Relaxed point defects in Hf8N5 (P-4m2)

Each is one defect in a periodic cell, named by the atoms that it adds and removes. Nearby atoms may have rearranged, and its site needn't be the most stable one. Unless it was free, the lattice is the bulk crystal's, which may come from another functional.

One interstitial Cl atom (ClHf40N25), relaxed in r2SCAN with the lattice free:
66
Lattice="0 0 9.2029 9.0231 -4.5115 0 4.5115 9.0231 0" pbc="T T T"
Hf 9.041 -2.287 0.07
Hf 4.522 2.247 0.088
Hf 9.027 2.27 0.07
Hf 9.032 6.744 0.089
Hf 4.524 6.773 0.089
Hf 9.034 -0.009 2.143
N 9.039 -2.257 2.247
Hf 0.03 -0.007 2.22
Hf 4.515 -0.022 2.246
N 4.522 2.247 2.244
N 9.029 2.24 2.247
Hf 4.53 4.517 2.246
Hf 9.014 4.501 2.22
N 9.018 6.741 2.247
N 4.538 6.777 2.247
Hf 6.766 -2.295 2.33
Hf 2.286 2.234 2.329
Hf 6.759 2.26 2.329
Hf 11.302 2.278 2.33
Hf 6.778 6.759 2.343
Hf 9.048 -2.511 4.467
Hf 4.522 2.247 4.473
Hf 9.02 2.494 4.467
Hf 9.022 6.692 4.489
Hf 4.534 6.825 4.489
N 6.794 -2.258 4.584
Cl 9.034 -0.009 4.587
N 6.785 2.231 4.59
N 11.273 2.241 4.584
N 2.26 2.264 4.59
N 6.778 6.759 4.587
Hf 2.333 -0.02 4.684
Hf 6.532 -0.023 4.707
Hf 2.513 4.517 4.707
Hf 6.712 4.514 4.685
Hf 11.29 4.503 4.701
Hf 6.765 -2.283 6.845
Hf 2.297 2.235 6.844
Hf 6.747 2.26 6.844
Hf 11.303 2.266 6.845
Hf 6.778 6.759 6.831
N 2.285 -0.024 6.927
N 6.785 -0.013 6.927
N 2.259 4.508 6.927
N 6.76 4.519 6.927
Hf 9.02 4.51 6.928
N 11.29 4.503 6.93
Hf 4.536 9.007 6.928
Hf 4.524 -0.028 6.954
Hf 9.034 -0.009 7.031
Hf 4.52 4.522 6.954
Hf 2.281 -0.01 9.085
Hf 6.756 -0.015 9.104
Hf 2.289 4.51 9.104
Hf 6.764 4.505 9.085
Hf 11.29 4.503 9.086
N 6.777 -2.27 9.191
N 0.022 -0.012 9.182
N 4.519 -0.02 9.195
N 9.034 -0.009 9.188
N 2.272 2.247 9.186
N 6.772 2.248 9.186
N 11.29 2.253 9.191
N 4.526 4.514 9.195
N 9.023 4.506 9.182
N 6.778 6.759 9.188
